Relaxed point defects in MgCu2Cs2I3Br3 (P21/m)

Each is one defect in a periodic cell, named by the atoms that it adds and removes. Nearby atoms may have rearranged, and its site needn't be the most stable one. Unless it was free, the lattice is the bulk crystal's, which may come from another functional.

One Br vacancy (Br17Cs12Cu12I18Mg6, charge +1), relaxed in r2SCAN+rVV10:
65
Lattice="-8.0751 -6.3918 0.1258 8.0751 -12.7836 -0.1258 -1.4283 6.3918 14.2331" pbc="T T T"
Cu 7.168 -12.587 0.769
Cu -0.88 -16.158 0.901
Cu -0.894 -12.612 0.881
Cu -0.923 -9.775 0.862
Cu -0.916 -6.204 0.883
Cu -0.906 -3.387 0.9
I 5.044 -11.157 1.048
I 1.276 -11.169 1.072
I 1.281 -4.799 1.097
I -3.034 -11.219 1.191
I -6.779 -4.798 1.259
I -3.037 -4.787 1.307
Cs 3.341 -14.275 2.638
Cs 3.339 -7.992 2.704
Cs -4.711 -8.088 2.778
I -0.716 -8.007 2.837
I -0.657 -14.373 2.858
I -0.689 -1.589 2.86
Br 3.216 -11.183 4.866
Cs -0.481 -4.812 4.903
Br 3.314 -4.791 4.867
Cs -1.09 1.62 4.896
Cs -0.787 -11.184 4.986
Br 5.165 -7.994 5.976
Br 1.515 -14.47 6.074
Br 1.454 -7.984 6.052
Br -2.95 -7.931 6.124
Br -2.964 -1.655 6.126
Br 1.527 -1.522 6.056
Mg 3.305 -12.741 7.023
Mg 3.309 -9.579 7.047
Mg 3.33 -6.401 7.045
Mg 3.335 -3.233 7.02
Mg -4.727 -6.548 7.477
Mg -4.741 -3.037 7.479
Br -2.915 -4.779 7.944
Br -2.877 -11.183 8.141
Br 1.456 -11.19 8.097
Br -6.544 -4.796 8.055
Br 1.477 -4.782 8.085
Br -2.892 1.599 8.146
Cs -0.749 -14.339 9.243
Br 3.374 -7.99 9.203
Cs -0.54 -8.036 9.262
Cs -0.642 -1.592 9.271
Br -4.697 -8.081 9.468
Br -4.689 -1.509 9.466
I -0.808 -4.795 11.329
I -0.75 -11.199 11.408
Cs 3.284 -4.83 11.391
I -0.699 1.622 11.353
Cs -4.797 -4.801 11.591
Cs -4.778 1.641 11.559
I 1.59 -7.981 13.012
I 5.348 -8.001 13.024
I 1.593 -1.615 13.046
I -2.716 -8.002 13.13
I -2.727 -1.57 13.118
I -6.47 -1.593 13.167
Cu -0.54 -6.564 13.318
Cu -0.557 -3.01 13.305
Cu -0.528 -0.178 13.327
Cu -0.531 3.391 13.344
Cu -0.522 -9.404 13.353
Cu -8.603 -0.199 13.493

One Br vacancy (Br17Cs12Cu12I18Mg6, charge -1), relaxed in r2SCAN+rVV10:
65
Lattice="-8.0751 -6.3918 0.1258 8.0751 -12.7836 -0.1258 -1.4283 6.3918 14.2331" pbc="T T T"
Cu 7.148 -12.574 0.769
Cu -0.92 -16.15 0.876
Cu -0.929 -12.587 0.859
Cu -0.935 -9.812 0.866
Cu -0.922 -6.224 0.884
Cu -0.922 -3.379 0.916
I 5.013 -11.16 1.04
I 1.267 -17.558 1.094
I -3.088 -11.209 1.073
I 1.279 -11.192 1.072
I -3.057 -4.798 1.065
I 1.26 -4.805 1.181
I -0.7 -14.356 2.834
Cs 3.381 -14.386 2.784
I -0.717 -8.028 2.826
Cs 3.355 -7.977 2.752
Cs -4.705 -7.982 2.934
I -0.676 -1.587 2.852
Br -4.887 -4.771 4.664
Br 3.278 -11.199 4.889
Br 3.361 -4.767 4.895
Cs -0.771 -11.202 5.034
Cs -1.086 -4.793 5.033
Cs -0.631 1.601 5.03
Br 1.472 -7.976 6.031
Br 5.166 -7.995 6.009
Br 1.592 -14.459 6.104
Br 1.656 -1.483 6.127
Br -2.729 -8.01 6.204
Br -2.784 -1.59 6.198
Mg 3.301 -9.605 7.032
Mg 3.32 -6.368 7.029
Mg -4.675 -9.514 7.201
Mg -4.709 -0.069 7.199
Mg -4.534 -3.417 7.332
Mg -4.483 -6.173 7.355
Br 1.443 -11.2 8.066
Br 1.483 -4.756 8.054
Br -2.883 -11.219 8.19
Br -2.942 1.626 8.185
Br -7.002 -4.77 8.303
Cs -0.59 -14.447 9.19
Cs -0.588 -8.029 9.237
Br 3.316 -7.98 9.191
Cs -0.541 -1.502 9.21
Br -4.586 -8.034 9.429
Br -4.644 -1.57 9.411
Cs -4.885 -4.79 11.335
I -0.838 -4.783 11.285
Cs 3.268 -4.805 11.348
I -0.739 -11.215 11.376
Cs -4.83 1.597 11.45
I -0.848 1.606 11.499
I 1.565 -7.962 13.041
I 5.327 -7.962 13.014
I -2.728 -7.989 13.093
I -2.729 -1.623 13.116
I 1.591 -1.622 13.063
I -6.463 -1.613 13.242
Cu -0.553 -9.416 13.319
Cu -0.565 -6.524 13.274
Cu -0.551 -3.041 13.297
Cu -0.526 -0.211 13.39
Cu -0.544 3.418 13.403
Cu -8.599 -0.203 13.498

One I vacancy (Br18Cs12Cu12I17Mg6, charge +1), relaxed in r2SCAN+rVV10:
65
Lattice="-8.0751 -6.3918 0.1258 8.0751 -12.7836 -0.1258 -1.4283 6.3918 14.2331" pbc="T T T"
Cu 0.88 -14.908 0.071
Cu -7.302 -7.518 0.168
Cu -1.13 -16.234 0.328
Cu 6.984 -12.405 0.356
Cu -0.865 -13.009 0.669
Cu -0.874 -3.307 0.693
Cu -0.999 -9.582 0.936
Cu -0.97 -6.158 0.893
I 4.898 -11.119 0.951
I 1.119 -11.151 1.13
I 1.264 -4.83 1.141
I -2.848 -11.415 1.216
I -3.047 -4.632 1.207
I -0.203 -14.81 2.503
I -0.341 -1.286 2.474
Cs 3.588 -14.256 2.73
Cs 3.27 -7.997 2.773
Cs -4.506 -8.047 2.857
I -0.707 -7.91 2.912
Cs -0.769 -11.271 4.938
Br 3.227 -11.171 4.91
Br -4.813 -4.785 4.945
Br 3.398 -4.806 4.918
Cs -0.783 -4.651 4.938
Cs -0.802 1.576 5.098
Br 1.492 -1.621 5.913
Br 1.45 -14.361 5.997
Br 5.227 -8.005 5.964
Br 1.489 -7.978 6.053
Br -2.886 -1.573 6.061
Br -2.868 -7.996 6.159
Mg 3.272 -12.776 7.048
Mg 3.298 -9.581 7.056
Mg -4.762 -6.388 7.098
Mg 3.376 -6.393 7.053
Mg -4.767 -3.203 7.102
Mg -4.72 -9.587 7.168
Br 1.474 -4.791 8.032
Br -6.619 -4.791 8.148
Br -2.91 -4.784 8.098
Br 1.414 -11.187 8.167
Br -2.941 1.591 8.161
Br -2.856 -11.185 8.284
Cs -0.626 -1.626 8.994
Cs -0.646 -14.422 9.213
Br 3.366 -7.987 9.182
Cs -0.622 -7.908 9.183
Br -4.815 -7.966 9.264
Br -4.72 -1.62 9.268
I -0.72 1.389 11.228
Cs 3.129 -4.725 11.309
I -0.819 -4.58 11.296
Cs -4.822 -4.825 11.486
Cs -4.765 1.526 11.507
I 5.304 -8.129 12.636
I -2.73 -7.947 12.651
I 1.558 -7.863 13.036
Cu -0.493 -6.277 13.182
I -6.546 -1.754 13.224
I 1.59 -1.592 13.16
I -2.827 -1.539 13.16
Cu -0.543 3.045 13.152
Cu -0.591 -2.926 13.388
Cu -0.574 -0.211 13.362
I -0.418 -11.21 13.713

One I vacancy (Br18Cs12Cu12I17Mg6, charge -1), relaxed in r2SCAN+rVV10:
65
Lattice="-8.0751 -6.3918 0.1258 8.0751 -12.7836 -0.1258 -1.4283 6.3918 14.2331" pbc="T T T"
Cu -0.79 -16.075 0.815
Cu -0.929 -12.585 0.831
Cu -1.034 -3.212 0.777
Cu -0.921 -9.825 0.904
Cu -1.018 -6.265 0.86
Cu -0.295 -18.373 1.074
I 1.303 -11.16 1.113
I 1.129 -4.777 1.082
I -3.081 -11.186 1.234
I -3.097 -4.766 1.218
I 5.139 -11.125 1.284
I -0.561 -1.383 2.636
Cs 3.398 -14.347 2.734
Cs 3.355 -7.984 2.724
I -0.578 -14.349 2.815
Cs -4.764 -7.895 2.777
I -0.731 -7.998 2.852
Br 3.283 -11.168 4.907
Br 3.219 -4.769 4.87
Cs -0.773 -4.67 4.877
Cs -0.8 -11.183 5.008
Br -4.771 -4.766 5.015
Cs -0.806 1.661 4.97
Br 1.429 -7.98 6.044
Br 5.144 -7.954 5.998
Br 1.447 -1.548 6.016
Br 1.51 -14.376 6.076
Br -2.927 -7.98 6.111
Br -2.846 -1.576 6.104
Mg 3.301 -9.565 7.048
Mg 3.261 -6.361 7.045
Mg 3.279 -3.176 7.024
Mg -4.741 -6.374 7.16
Mg -4.701 -3.183 7.171
Mg -4.717 0.024 7.169
Br -2.959 -11.159 8.14
Br 1.502 -11.193 8.079
Br 1.414 -4.753 8.056
Br -6.561 -4.766 8.227
Br -2.846 -4.795 8.15
Br -2.872 1.638 8.157
Cs -0.67 -14.485 9.241
Br 3.294 -7.96 9.184
Cs -0.606 -1.644 9.192
Br -4.748 -7.97 9.299
Cs -0.682 -7.988 9.294
Br -4.616 -1.59 9.311
I -0.691 -11.294 11.183
I -0.57 -4.767 11.392
I -0.696 1.483 11.359
Cs -4.745 -4.817 11.538
Cs -4.812 1.572 11.51
Cs 3.451 -4.814 11.604
I 5.236 -8.085 12.775
I -2.706 -7.908 13.049
I -2.789 -1.652 13.112
I 1.617 -1.586 13.116
I -6.592 -1.584 13.165
I 1.239 -8.429 13.316
Cu -0.504 -6.543 13.347
Cu -0.637 3.379 13.252
Cu -0.543 -2.968 13.37
Cu -0.574 -0.258 13.379
Cu -8.743 -0.112 13.487
Cu -0.334 -10.566 13.87

One I vacancy (Br18Cs12Cu12I17Mg6, charge -2, atomic moments summing to 0.5 μB), loosely relaxed in r2SCAN+rVV10:
65
Lattice="-8.0751 -6.3918 0.1258 8.0751 -12.7836 -0.1258 -1.4283 6.3918 14.2331" pbc="T T T"
Cu -1.034 -3.152 0.729
Cu -0.964 -12.543 0.81
Cu -0.997 -6.23 0.829
Cu -0.921 -9.833 0.873
I 1.137 -4.713 1.049
I 1.299 -11.146 1.105
I -3.12 -11.116 1.208
I -3.092 -4.764 1.185
Cu -0.547 -16.327 1.301
I 5.101 -11.042 1.334
Cu -7.895 -5.795 1.39
Cs -4.924 -7.79 2.507
Cs 3.241 -14.349 2.695
Cs 3.358 -7.953 2.713
I -0.741 -1.429 2.698
I -0.715 -7.966 2.814
I -0.716 -14.18 2.906
Cs -0.798 -4.681 4.832
Br 3.192 -11.149 4.926
Br 3.205 -4.779 4.861
Cs -0.847 1.711 4.872
Cs -0.862 -11.088 5.04
Br -4.772 -4.751 4.999
Br 5.087 -7.948 6.026
Br 1.44 -1.53 5.968
Br 1.475 -14.38 6.1
Br -2.945 -7.988 6.065
Br 1.366 -7.976 6.06
Br -2.882 -1.55 6.059
Mg 3.33 -12.753 7.037
Mg 3.215 -6.354 7.049
Mg 3.26 -3.169 6.987
Mg 3.24 -9.556 7.066
Mg -4.745 -6.373 7.117
Mg -4.698 -3.172 7.149
Br 1.38 -4.727 8.02
Br 1.454 -11.203 8.111
Br -2.829 -4.8 8.105
Br -2.914 1.665 8.144
Br -2.997 -11.159 8.155
Br -6.537 -4.763 8.21
Br 3.218 -7.943 9.19
Cs -0.619 -1.634 9.157
Cs -0.704 -14.462 9.281
Br -4.756 -7.974 9.263
Br -4.557 -1.584 9.269
Cs -0.713 -8.048 9.405
I -0.753 -11.306 11.336
I -0.717 1.442 11.309
I -0.533 -4.772 11.378
Cs -4.634 -4.932 11.493
Cs -4.878 1.548 11.524
Cs 3.468 -4.84 11.75
I 5.216 -8.177 12.669
I -6.446 -1.821 12.751
I -2.698 -7.896 13.088
I -2.755 -1.649 13.099
I 1.629 -1.554 13.126
I 1.266 -8.387 13.263
Cu -0.605 3.506 13.251
Cu -0.52 -6.555 13.354
Cu -0.515 -2.958 13.369
Cu -0.564 -0.217 13.359
Cu -8.334 -0.23 13.634
Cu -0.208 -10.622 14.078

One Cs vacancy (Br18Cs11Cu12I18Mg6, charge -1), relaxed in r2SCAN+rVV10:
65
Lattice="-8.0751 -6.3918 0.1258 8.0751 -12.7836 -0.1258 -1.4283 6.3918 14.2331" pbc="T T T"
Cu 7.169 -12.612 0.801
Cu -0.908 -16.171 0.878
Cu -0.917 -12.585 0.869
Cu -0.899 -9.769 0.927
Cu -0.916 -6.205 0.892
Cu -0.92 -3.399 0.894
I 5.029 -11.175 1.014
I -3.066 -4.802 1.046
I 1.279 -17.561 1.113
I -3.053 -11.19 1.121
I 1.285 -11.204 1.12
I 1.273 -4.794 1.1
I -0.719 -14.376 2.83
Cs 3.427 -14.447 2.752
I -0.725 -7.976 2.843
Cs 3.299 -7.948 2.757
I -0.697 -1.629 2.837
Cs -4.703 -7.967 2.905
Br 3.287 -11.189 4.873
Br 3.398 -4.799 4.895
Cs -0.81 -11.157 5.009
Br -4.892 -4.782 5.031
Cs -0.745 1.569 5.01
Br 5.208 -8.009 6.021
Br 1.429 -14.361 6.063
Br 1.52 -7.99 6.051
Br -2.953 -1.591 6.141
Br 1.487 -1.606 6.066
Br -2.914 -7.976 6.158
Mg 3.31 -12.777 7.042
Mg 3.329 -9.593 7.037
Mg 3.354 -6.375 7.043
Mg -4.729 -9.597 7.177
Mg -4.771 -6.383 7.175
Mg -4.786 -3.204 7.175
Br 1.452 -11.175 8.086
Br 1.528 -4.805 8.109
Br -2.83 -11.195 8.206
Br -6.668 -4.79 8.244
Br -2.955 -4.782 8.192
Br -2.884 1.594 8.166
Cs -0.659 -7.908 9.109
Cs -0.643 -1.678 9.123
Cs -0.649 -14.381 9.23
Br 3.386 -8 9.2
Br -4.761 -1.579 9.339
Br -4.715 -7.988 9.353
I -0.696 -11.152 11.378
I -0.704 -4.807 11.393
Cs 3.328 -4.792 11.355
Cs -4.764 1.596 11.449
I -0.73 1.575 11.377
Cs -4.795 -4.795 11.475
I 5.382 -7.973 12.961
I -2.708 -7.991 13.099
I 1.631 -7.982 13.078
I -2.697 -1.62 13.089
I 1.616 -1.607 13.08
I -6.473 -1.599 13.207
Cu -0.534 3.374 13.349
Cu -0.512 -9.384 13.35
Cu -0.511 -6.592 13.356
Cu -0.522 -3.017 13.364
Cu -0.52 -0.193 13.366
Cu -8.598 -0.168 13.478

One Cu vacancy (Br18Cs12Cu11I18Mg6, charge -1), loosely relaxed in r2SCAN+rVV10:
65
Lattice="-8.0751 -6.3918 0.1258 8.0751 -12.7836 -0.1258 -1.4283 6.3918 14.2331" pbc="T T T"
Cu 7.162 -12.563 0.755
Cu -0.893 -9.748 0.792
Cu -0.919 -16.195 0.896
Cu -0.915 -12.613 0.88
Cu -0.865 -6.17 0.878
Cu -0.893 -3.396 0.883
I 1.274 -11.236 1.124
I 5.01 -11.187 1.093
I 1.301 -4.757 1.138
I -3.012 -11.167 1.177
I -3.029 -4.801 1.218
I -6.787 -4.781 1.272
Cs 3.274 -7.96 2.563
Cs 3.342 -14.393 2.733
I -0.717 -8.016 2.822
I -0.734 -14.402 2.86
Cs -4.766 -8.023 2.86
I -0.743 -1.561 2.856
Br 3.23 -11.185 4.874
Cs -0.761 -4.789 4.941
Br 3.291 -4.804 4.904
Cs -0.797 -11.188 4.976
Br -4.797 -4.801 4.999
Cs -0.797 1.591 5.025
Br 1.452 -14.391 6.049
Br 1.449 -7.984 6.049
Br 5.148 -7.995 5.968
Br -2.892 -8.003 6.104
Br -2.911 -1.596 6.133
Br 1.459 -1.608 6.076
Mg 3.31 -12.787 7.04
Mg 3.307 -9.592 7.034
Mg 3.319 -6.398 7.054
Mg -4.747 -9.588 7.179
Mg -4.738 -6.394 7.162
Mg -4.743 -3.205 7.171
Br 1.455 -11.186 8.106
Br -2.876 -4.792 8.139
Br 1.481 -4.793 8.108
Br -2.908 1.591 8.132
Br -2.878 -11.195 8.171
Br -6.59 -4.806 8.203
Cs -0.643 -14.29 9.175
Cs -0.647 -8.045 9.19
Br 3.369 -7.999 9.2
Br -4.659 -7.988 9.317
Br -4.724 -1.602 9.322
Cs -0.57 -1.544 9.485
I -0.731 1.789 11.337
I -0.707 -11.182 11.429
I -0.82 -4.923 11.365
Cs 3.264 -4.791 11.41
Cs -4.663 1.554 11.536
Cs -4.885 -4.773 11.559
I 1.554 -1.67 12.913
I 5.377 -7.955 13.033
I 1.635 -8.031 13.066
I -2.543 -1.526 13.123
I -2.749 -8.026 13.156
I -6.418 -1.567 13.238
Cu -0.493 -3.141 13.3
Cu -0.53 -9.386 13.373
Cu -0.528 -6.651 13.364
Cu -0.479 3.343 13.38
Cu -8.568 -0.206 13.511

One Mg vacancy (Br18Cs12Cu12I18Mg5, charge -2), loosely relaxed in r2SCAN+rVV10:
65
Lattice="-8.0751 -6.3918 0.1258 8.0751 -12.7836 -0.1258 -1.4283 6.3918 14.2331" pbc="T T T"
Cu 7.139 -12.586 0.711
Cu -0.944 -3.38 0.837
Cu -0.919 -16.173 0.878
Cu -0.928 -12.6 0.895
Cu -0.909 -9.772 0.895
Cu -0.924 -6.194 0.852
I 5.005 -11.173 0.966
I -3.058 -11.166 1.087
I -3.071 -4.8 1.052
I 1.257 -4.763 1.137
I 1.26 -11.196 1.191
I -6.818 -4.801 1.252
Cs 3.332 -14.353 2.797
I -0.687 -7.958 2.813
Cs 3.349 -7.954 2.818
I -0.784 -1.596 2.783
I -0.757 -14.403 2.852
Cs -4.743 -7.912 3.088
Br -4.793 -4.666 4.836
Br 3.278 -11.17 4.889
Br 3.317 -4.816 4.889
Cs -0.86 -11.142 5.067
Cs -0.906 -4.762 5.126
Cs -0.499 1.476 5.091
Br 1.453 -14.359 6.033
Br 5.194 -7.993 6.03
Br 1.335 -1.734 6.01
Br -2.783 -8.089 6.086
Br 1.471 -7.978 6.074
Br -2.923 -1.569 6.124
Mg 3.322 -9.588 7.055
Mg 3.332 -6.33 7.054
Mg -4.764 -3.476 7.131
Mg -4.742 -9.308 7.235
Mg -4.763 -0.056 7.182
Br 1.449 -11.182 8.081
Br 1.49 -4.818 8.113
Br -2.881 -11.205 8.205
Br -2.765 -4.657 8.233
Br -2.899 1.588 8.163
Br -6.728 -4.694 8.279
Cs -0.938 -7.868 9.147
Cs -0.527 -1.628 9.114
Cs -0.572 -14.423 9.167
Br 3.368 -8.005 9.218
Br -4.749 -1.572 9.343
Br -4.716 -8.118 9.529
Cs -4.764 -4.871 11.278
Cs 3.317 -4.825 11.316
I -0.676 -11.163 11.383
Cs -4.783 1.568 11.418
I -0.743 1.575 11.419
I -0.649 -4.791 11.462
I 5.381 -7.973 12.919
I -2.681 -7.984 13.112
I -2.686 -1.624 13.093
I 1.643 -8.009 13.157
I 1.641 -1.588 13.179
I -6.447 -1.614 13.27
Cu -0.521 3.388 13.341
Cu -0.505 -9.403 13.361
Cu -0.49 -6.586 13.401
Cu -0.488 -3.008 13.401
Cu -0.504 -0.194 13.378
Cu -8.579 -0.183 13.463

One interstitial Br atom (Br19Cs12Cu12I18Mg6, charge +1), relaxed in r2SCAN+rVV10:
67
Lattice="-8.0751 -6.3918 0.1258 8.0751 -12.7836 -0.1258 -1.4283 6.3918 14.2331" pbc="T T T"
Cu 7.103 -12.58 0.667
Cu -0.95 -16.183 0.81
Cu -0.955 -3.377 0.825
Cu -0.968 -12.583 0.927
I 4.967 -11.166 0.886
Cu -0.913 -6.22 0.873
Cu -0.954 -9.799 0.967
I -3.089 -11.176 1.101
I -3.054 -4.835 1.092
I 1.25 -4.759 1.145
I -6.84 -4.82 1.234
I 1.245 -11.205 1.378
Cs 3.291 -14.431 2.711
I -0.791 -14.421 2.78
Cs -4.815 -7.991 2.781
I -0.729 -7.988 2.841
Cs 3.359 -7.955 2.826
I -0.825 -1.575 2.757
Br -5.225 -4.798 4.839
Br 3.233 -11.131 4.86
Cs -0.563 -4.795 4.861
Br 3.271 -4.834 4.888
Cs -0.992 1.575 4.908
Cs -0.83 -11.183 4.989
Br 1.269 -14.264 5.995
Br -3.094 -7.995 5.971
Br 5.192 -7.992 6.019
Br 1.283 -1.721 5.989
Br -3.102 -1.579 5.97
Br 1.477 -7.966 6.065
Mg 3.237 -12.762 6.989
Mg 3.327 -9.583 7.044
Mg -5.03 -6.433 6.966
Mg 3.282 -3.207 7.024
Mg -5.046 -3.149 6.961
Mg 3.361 -6.391 7.073
Br -3.071 -4.782 7.529
Br 1.458 -11.159 8.097
Br -2.821 -11.132 8.11
Br -6.789 -4.786 8.115
Br -2.917 1.553 8.14
Br 1.544 -4.818 8.193
Cs -0.778 -1.407 9.033
Cs -0.575 -8.148 9.095
Cs -0.69 -14.394 9.223
Br 3.42 -7.999 9.215
Br -4.783 -7.887 9.218
Br -4.799 -1.685 9.202
Br -1.722 -4.792 9.952
Cs 3.704 -4.751 11.268
I -0.561 -11.187 11.391
Cs -5.018 -4.776 11.422
Cs -4.732 1.533 11.443
I -0.776 1.576 11.426
I -0.059 -4.764 11.977
I 5.407 -7.991 12.9
I -2.577 -7.897 13.034
I 1.717 -8.076 13.146
I -2.601 -1.697 13.103
I -6.424 -1.61 13.157
I 1.731 -1.518 13.235
Cu -0.461 -9.432 13.387
Cu -0.464 -0.168 13.404
Cu -0.49 3.397 13.362
Cu -8.562 -0.211 13.484
Cu -0.355 -6.717 13.723
Cu -0.361 -2.858 13.766

One interstitial Br atom (Br19Cs12Cu12I18Mg6, charge -1), loosely relaxed in r2SCAN+rVV10:
67
Lattice="-8.0751 -6.3918 0.1258 8.0751 -12.7836 -0.1258 -1.4283 6.3918 14.2331" pbc="T T T"
Br 2.286 -7.058 0.543
Cu 7.129 -12.657 0.809
Cu -0.943 -12.577 0.903
I 1.278 -11.191 0.926
Cu -0.856 -9.629 0.882
Cu -0.935 -16.242 1.01
I 4.963 -11.202 1.012
Cu -0.246 -6.142 0.972
Cu -0.943 -2.546 1.043
I -2.554 -4.674 1.121
I -6.783 -4.798 1.235
I -2.948 -11.064 1.438
I 1.236 -3.898 1.551
Cs 3.286 -14.428 2.697
Cs -4.403 -7.669 2.672
I -0.603 -14.391 2.9
I -0.53 -7.912 2.887
Cs 3.672 -8.315 3.156
I -1.035 -1.161 3.224
Cs -0.772 -11.151 4.937
Br 3.348 -5.012 4.939
Cs -0.607 -4.698 4.884
Br 3.211 -11.322 5.035
Br -5.067 -4.858 4.993
Cs -0.766 1.733 5.327
Br -2.886 -8.103 5.897
Br 1.553 -8.111 6.14
Br 1.499 -1.77 6.071
Br -3.161 -1.699 6.111
Br 1.274 -14.49 6.223
Br 5.269 -8.196 6.261
Mg -4.644 -9.712 7.12
Mg -4.714 -6.531 7.088
Mg 3.381 -6.495 7.139
Mg 3.318 -9.732 7.215
Mg -4.904 -3.355 7.2
Mg -4.903 -0.144 7.293
Br -2.865 -4.862 7.896
Br -2.772 -11.321 8.144
Br 1.562 -4.87 8.139
Br 1.416 -11.272 8.229
Br -6.581 -5.044 8.333
Br -2.979 1.374 8.332
Cs -1.166 -1.831 9.04
Br -4.291 -8.089 9.147
Cs -0.633 -8.048 9.067
Br 3.36 -8.087 9.313
Cs -0.618 -14.313 9.429
Br -4.832 -1.794 9.369
I -1.15 -5.143 11.207
Cs 3.347 -4.935 11.315
I -0.793 -11.035 11.399
I 1.266 -2.02 11.567
Cs -4.79 1.645 11.621
I -0.843 1.773 11.599
Cs -4.981 -4.979 11.786
I 5.254 -7.772 12.851
Cu -0.558 -0.386 12.865
I -2.756 -1.745 13.001
I -6.475 -1.441 13.025
I 1.513 -7.968 13.094
Cu -0.731 -6.667 13.24
I -2.996 -8.055 13.319
Cu -0.686 -9.281 13.392
Cu -0.287 -2.78 13.531
Cu -8.64 -0.105 13.458
Cu -0.556 3.644 13.484

One interstitial I atom (Br18Cs12Cu12I19Mg6, charge +1), relaxed in r2SCAN+rVV10:
67
Lattice="-8.0751 -6.3918 0.1258 8.0751 -12.7836 -0.1258 -1.4283 6.3918 14.2331" pbc="T T T"
Cu -1.152 -3.617 0.704
Cu -0.98 -12.543 0.755
I -3.138 -11.132 0.834
Cu -0.943 -9.804 0.799
Cu -1.007 -6.255 0.834
Cu -1.06 -15.418 0.976
I 1.287 -11.192 1.021
I 5.436 -11.103 0.974
I -3.271 -5.063 0.97
Cu -1.16 -0.439 0.976
I 1.19 -4.804 1.061
I 1.331 -16.112 1.564
I -6.798 -6.463 1.704
I -0.53 -8.041 2.77
Cs 3.5 -13.708 2.884
Cs 3.249 -7.934 2.852
I -1.209 -2.177 2.922
I -1.162 -13.86 3.025
Cs -4.188 -8.371 3.065
Cs -0.631 1.668 4.829
Br -4.657 -4.787 4.947
Br 3.214 -11.011 4.999
Br 3.453 -4.854 5.006
Cs -0.689 -5.023 5.203
Cs -0.68 -10.996 5.314
Br 1.59 -1.634 5.885
Br 1.473 -14.309 5.958
Br 5.228 -7.972 6.13
Br -2.892 -1.498 6.123
Br 1.481 -7.937 6.177
Br -2.743 -8 6.294
Mg 3.319 -12.75 7.082
Mg -4.733 -6.365 7.096
Mg -4.736 -3.165 7.062
Mg -4.688 -9.572 7.238
Mg 3.361 -9.533 7.183
Mg 3.419 -6.382 7.186
Br -6.632 -4.772 8.057
Br -2.907 -4.761 8.134
Br 1.537 -4.764 8.13
Br 1.474 -11.169 8.226
Br -2.876 1.602 8.164
Br -2.841 -11.141 8.359
Cs -0.628 -1.606 8.998
Cs -0.577 -14.426 9.215
Cs -0.529 -8.021 9.347
Br 3.421 -7.972 9.308
Br -4.794 -7.924 9.307
Br -4.718 -1.624 9.266
Cs -4.819 -4.828 11.279
I -0.744 -4.654 11.264
I -0.733 1.405 11.268
Cs 3.24 -4.66 11.382
Cs -4.765 1.468 11.43
I -0.808 -11.232 11.829
I 1.621 -7.822 12.764
I -6.515 -1.827 12.791
I -2.741 -7.806 12.899
I -2.8 4.547 12.977
I -2.72 -1.632 13.057
Cu -0.513 -6.432 13.205
I 1.663 -1.604 13.224
Cu -0.569 3.18 13.213
Cu -0.496 -2.983 13.283
Cu -0.519 -0.242 13.311
Cu -0.531 -9.172 13.356
Cu -8.655 -0.52 13.49

One interstitial I atom (Br18Cs12Cu12I19Mg6, charge -1), relaxed in r2SCAN+rVV10:
67
Lattice="-8.0751 -6.3918 0.1258 8.0751 -12.7836 -0.1258 -1.4283 6.3918 14.2331" pbc="T T T"
Cu 0.933 -8.532 0.364
Cu 7.267 -12.982 0.625
Cu -0.895 -2.832 0.693
Cu -0.835 -16.076 0.787
Cu -0.867 -12.591 0.756
I -3.195 -11.629 0.842
Cu -1.211 -9.889 0.798
I 5.228 -11.301 0.881
I 1.33 -4.168 0.881
Cu -1.017 -7.057 1.049
I 1.215 -11.084 1.104
I -6.818 -4.861 1.117
I -2.573 -4.877 1.086
I 1.076 -7.243 2.633
I -0.294 -14.377 2.748
Cs 4.24 -8.362 2.724
Cs 3.409 -14.461 2.776
I -2.179 -8.656 2.891
Cs -5.452 -7.717 2.891
I -1.01 -1.516 2.987
Cs -0.996 -5.033 4.807
Br 3.44 -11.244 4.902
Br 3.365 -4.826 4.922
Cs -0.504 -11.175 4.99
Br -4.881 -4.81 5.041
Cs -0.715 1.66 5.056
Br 1.514 -14.377 6.08
Br 1.58 -8.101 6.115
Br 5.34 -8.015 6.093
Br 1.348 -1.626 6.141
Br -2.855 -1.691 6.182
Br -2.997 -7.965 6.272
Mg 3.379 -6.411 7.022
Mg 3.279 -3.253 7.039
Mg 3.451 -9.627 7.092
Mg -4.75 -3.229 7.21
Mg -4.646 -0.044 7.195
Mg -4.85 -6.43 7.254
Br 1.454 -4.875 8.03
Br 1.597 -11.236 8.098
Br -2.902 -11.19 8.217
Br -6.654 -4.779 8.237
Br -2.946 -4.846 8.173
Br -2.788 1.542 8.171
Cs -0.644 -7.984 9.126
Br 3.446 -8.012 9.209
Cs -0.522 -14.316 9.254
Br -4.657 -1.631 9.334
Br -4.844 -8.042 9.373
Cs -0.633 -1.698 9.375
I -0.58 -11.066 11.248
I -0.704 -4.975 11.251
Cs 3.158 -4.747 11.318
I -0.749 1.648 11.349
Cs -4.778 -4.837 11.424
Cs -4.66 1.66 11.514
I 5.326 -7.795 12.578
I -2.61 -1.796 12.912
I 1.438 -1.606 12.941
I -6.327 -1.439 12.95
I -2.675 -8.048 12.995
Cu -0.495 3.711 13.061
Cu -0.45 -9.339 13.247
I 1.689 -7.963 13.233
Cu -0.463 -6.528 13.287
Cu -8.517 -0.124 13.273
Cu -0.543 0.113 13.519
